Relaxed structures: Pnnm Bi2O2S(011) on P4mm BaTiO3(100)

1 cell of Bi2O2S(011) on 3 of BaTiO3(100), with [100] along [010]; the film is strained by +2.7% and −3.3% in the plane and +0.5% along its normal. The learned potential PET-MAD placed the film on the substrate, for up to three pairs of terminations. DFT then relaxed up to 6 Å on each side of the interface, with the rest of the substrate held and the rest of the film rigid, and the same atoms of each slab alone.

The strained slab of Pnnm Bi2O2S(011) alone (28 Bi, 28 O and 14 S atoms), relaxed in r2SCAN+rVV10:
70
Lattice="3.9762 0 0 0 12.1137 0 0 0 38.4" pbc="T T F"
Bi 0.642 4.628 7.083
Bi 3.444 10.69 7.083
O 2.842 3.414 7.222
O 1.243 9.472 7.218
S 0.944 0.401 8.228
S 3.152 6.46 8.229
O 0.842 3.741 9.021
O 3.245 9.799 9.019
Bi 2.79 2.6 9.225
Bi 1.294 8.658 9.219
Bi 0.636 5.489 10.689
Bi 3.451 11.546 10.691
O 2.832 4.2 10.916
O 1.254 10.254 10.918
S 1.056 1.387 11.901
S 3.035 7.444 11.904
O 0.788 4.688 12.779
O 3.299 10.745 12.779
Bi 2.645 3.534 13.135
Bi 1.438 9.589 13.134
Bi 3.43 0.413 14.256
Bi 0.654 6.47 14.252
O 2.777 5.308 14.609
O 1.309 11.362 14.61
S 1.052 2.53 15.53
S 3.045 8.592 15.534
O 3.299 11.881 16.45
O 0.788 5.824 16.45
Bi 2.645 4.67 16.806
Bi 1.438 10.725 16.805
Bi 3.43 1.55 17.927
Bi 0.654 7.606 17.923
O 1.309 0.385 18.282
O 2.777 6.444 18.28
S 1.052 3.666 19.201
S 3.045 9.728 19.204
O 3.299 0.904 20.121
O 0.788 6.961 20.121
Bi 2.645 5.807 20.478
Bi 1.438 11.862 20.476
Bi 3.43 2.686 21.598
Bi 0.654 8.743 21.594
O 1.309 1.521 21.953
O 2.777 7.58 21.951
S 1.052 4.802 22.872
S 3.045 10.864 22.876
O 3.299 2.04 23.792
O 0.788 8.097 23.792
Bi 1.438 0.884 24.147
Bi 2.645 6.943 24.149
Bi 3.43 3.822 25.269
Bi 0.654 9.879 25.265
O 1.309 2.658 25.624
O 2.777 8.717 25.622
S 1.05 5.951 26.492
S 3.048 12.014 26.496
O 3.248 3.142 27.479
O 0.837 9.198 27.482
Bi 1.461 1.855 27.716
Bi 2.621 7.913 27.716
Bi 3.285 4.754 29.176
Bi 0.796 10.81 29.174
O 1.263 3.596 29.375
O 2.821 9.654 29.373
S 2.918 0.865 30.153
S 1.173 6.915 30.151
O 3.238 3.924 31.179
O 0.842 9.977 31.176
Bi 1.47 2.706 31.316
Bi 2.611 8.764 31.314

The interface (15 Ba, 28 Bi, 73 O, 14 S and 15 Ti atoms), relaxed in r2SCAN+rVV10:
145
Lattice="3.9762 0 0 0 12.1137 0 0 0 57.6" pbc="T T F"
O 0.096 1.929 6.511
O 2.035 3.887 6.533
O 0.096 5.967 6.511
O 2.035 7.925 6.533
O 0.096 10.005 6.511
O 2.035 11.963 6.533
Ti 1.912 2.096 6.644
Ti 1.912 6.134 6.644
Ti 1.912 10.172 6.644
Ba 3.957 0.009 8.444
Ba 3.957 4.047 8.444
Ba 3.957 8.085 8.444
O 2.011 1.966 8.524
O 2.011 6.004 8.524
O 2.011 10.042 8.524
O 0.048 1.962 10.511
Ti 1.919 2.101 10.529
O 2.007 3.935 10.514
O 0.048 6 10.511
Ti 1.919 6.139 10.529
O 2.007 7.973 10.514
O 0.048 10.038 10.511
Ti 1.919 10.177 10.529
O 2.007 12.011 10.514
Ba 0 0.013 12.497
O 1.988 1.974 12.497
Ba 0 4.051 12.497
O 1.988 6.012 12.497
Ba 0 8.088 12.497
O 1.988 10.05 12.497
O 0 1.974 14.485
Ti 1.988 2.087 14.485
O 1.988 3.953 14.485
O 0 6.012 14.485
Ti 1.988 6.125 14.485
O 1.988 7.991 14.485
O 0 10.05 14.485
Ti 1.988 10.163 14.485
O 1.988 12.029 14.485
Ba 0 0.013 16.473
O 1.988 1.974 16.473
Ba 0 4.051 16.473
O 1.988 6.012 16.473
Ba 0 8.088 16.473
O 1.988 10.05 16.473
O 0 1.974 18.461
Ti 1.988 2.087 18.461
O 1.988 3.953 18.461
O 0 6.012 18.461
Ti 1.988 6.125 18.461
O 1.988 7.991 18.461
O 0 10.05 18.461
Ti 1.988 10.163 18.461
O 1.988 12.029 18.461
O 1.999 1.938 20.446
Ba 3.97 4.03 20.404
O 1.992 6.006 20.392
Ba 3.965 8.111 20.429
Ba 3.966 0.01 20.469
O 1.994 10.082 20.496
O 0.01 6.012 22.35
O 1.998 3.945 22.385
Ti 1.942 6.117 22.387
O 1.99 8.011 22.438
O 0.037 1.969 22.484
Ti 1.955 2.077 22.483
O 0.041 10.056 22.543
Ti 1.907 10.166 22.524
O 2.002 12.034 22.567
O 1.994 5.945 24.238
Ba 0.027 4.151 24.265
Ba 3.855 7.904 24.329
O 2.029 2.058 24.415
O 2.033 10.014 24.537
Ba 3.952 0.135 24.566
Bi 1.37 9.572 26.77
Bi 2.216 3.015 26.934
O 2.899 8.09 26.874
O 0.449 1.794 27.07
S 0.631 4.986 27.88
S 2.778 11.267 27.948
O 0.964 8.428 28.819
Bi 3.033 7.285 28.867
O 2.434 2.295 28.951
Bi 0.407 1.187 29.238
Bi 1.03 10.061 30.425
Bi 2.291 4.162 30.463
O 0.443 2.906 30.724
O 2.927 8.908 30.694
S 2.672 0.072 31.658
S 0.622 6.075 31.673
O 2.403 3.343 32.545
O 0.938 9.399 32.545
Bi 0.285 2.189 32.901
Bi 3.054 8.244 32.9
Bi 2.27 5.125 34.018
Bi 1.069 11.182 34.022
O 0.417 3.962 34.375
O 2.925 10.017 34.376
S 2.668 1.184 35.296
S 0.684 7.247 35.299
O 2.403 4.479 36.216
O 0.938 10.536 36.216
Bi 0.285 3.325 36.572
Bi 3.054 9.38 36.571
Bi 1.069 0.204 37.693
Bi 2.27 6.261 37.689
O 0.417 5.099 38.046
O 2.925 11.153 38.047
S 2.668 2.321 38.967
S 0.684 8.383 38.971
O 2.403 5.616 39.887
O 0.938 11.672 39.887
Bi 0.285 4.462 40.243
Bi 3.054 10.516 40.242
Bi 1.069 1.341 41.364
Bi 2.27 7.397 41.36
O 2.925 0.176 41.718
O 0.417 6.235 41.717
S 2.668 3.457 42.638
S 0.684 9.519 42.642
O 0.938 0.695 43.558
O 2.403 6.752 43.558
Bi 0.285 5.598 43.914
Bi 3.054 11.653 43.913
Bi 1.069 2.477 45.035
Bi 2.27 8.534 45.031
O 2.925 1.312 45.39
O 0.417 7.371 45.388
S 2.666 4.606 46.258
S 0.687 10.669 46.262
O 0.888 1.797 47.245
O 2.452 7.852 47.248
Bi 3.076 0.51 47.482
Bi 0.261 6.568 47.482
Bi 0.925 3.409 48.942
Bi 2.412 9.465 48.939
O 2.878 2.251 49.141
O 0.46 8.309 49.139
S 2.788 5.57 49.917
S 0.558 11.633 49.919
O 0.878 2.579 50.945
O 2.457 8.632 50.942
Bi 3.086 1.361 51.082
Bi 0.251 7.419 51.08
